Relaxed crystal structures

Sb (Im-3m), relaxed in r2SCAN+rVV10:
{"group": "Im-3m", "cell": {"a": 3.757}, "sites": [["Sb", "2a", 0, 0, 0]]}

NdRh6Sb4 (P-6m2), relaxed in r2SCAN+rVV10:
{"group": "P-6m2", "cell": {"a": 7.544, "c": 4.036}, "sites": [["Nd", "1a", 0, 0, 0], ["Rh", "3j", 0.5349, 0.4651, 0], ["Rh", "3k", 0.2008, 0.7992, 0.5], ["Sb", "1c", "1/3", "2/3", 0], ["Sb", "3k", 0.8084, 0.1916, 0.5]]}

NaRh6Sb4 (P-6m2), relaxed in r2SCAN+rVV10:
{"group": "P-6m2", "cell": {"a": 7.601, "c": 3.899}, "sites": [["Na", "1a", 0, 0, 0], ["Rh", "3j", 0.536, 0.464, 0], ["Rh", "3k", 0.2023, 0.7977, 0.5], ["Sb", "1c", "1/3", "2/3", 0], ["Sb", "3k", 0.8141, 0.1859, 0.5]]}

PdSbS (P213), relaxed in PBEsol:
{"group": "P2_13", "cell": {"a": 6.162}, "sites": [["Pd", "4a", 0.014, 0.014, 0.014], ["Sb", "4a", 0.3759, 0.3759, 0.3759], ["S", "4a", 0.6119, 0.6119, 0.6119]]}

Zr2ZnSb3 (P-4m2), relaxed in r2SCAN+rVV10:
{"group": "P-4m2", "cell": {"a": 3.942, "c": 8.62}, "sites": [["Zr", "2g", 0, 0.5, 0.266], ["Zn", "1a", 0, 0, 0], ["Sb", "1b", 0.5, 0.5, 0], ["Sb", "2g", 0, 0.5, 0.6251]]}

ZnSn2Sb3 (P-4m2), relaxed in r2SCAN+rVV10:
{"group": "P-4m2", "cell": {"a": 3.946, "c": 9.999}, "sites": [["Sn", "2g", 0, 0.5, 0.2521], ["Zn", "1a", 0, 0, 0], ["Sb", "1b", 0.5, 0.5, 0], ["Sb", "2g", 0, 0.5, 0.5882]]}

Th4Co3Sb8 (P-4m2), relaxed in r2SCAN+rVV10:
{"group": "P-4m2", "cell": {"a": 4.409, "c": 18.935}, "sites": [["Th", "2g", 0, 0.5, 0.1159], ["Th", "2g", 0, 0.5, 0.6141], ["Co", "1a", 0, 0, 0], ["Co", "1b", 0.5, 0.5, 0], ["Co", "1c", 0.5, 0.5, 0.5], ["Sb", "2e", 0, 0, 0.2524], ["Sb", "2f", 0.5, 0.5, 0.2521], ["Sb", "2g", 0, 0.5, 0.4348], ["Sb", "2g", 0, 0.5, 0.9294]]}

Th4Co3Sb8 (P-42m), relaxed in r2SCAN+rVV10:
{"group": "P-42m", "cell": {"a": 6.231, "c": 9.481}, "sites": [["Th", "4n", 0.2538, 0.2538, 0.2311], ["Co", "1d", 0.5, 0.5, 0], ["Co", "2e", 0.5, 0, 0], ["Sb", "4n", 0.2436, 0.2436, 0.8659], ["Sb", "1c", 0, 0, 0.5], ["Sb", "1b", 0.5, 0.5, 0.5], ["Sb", "2f", 0.5, 0, 0.5]]}
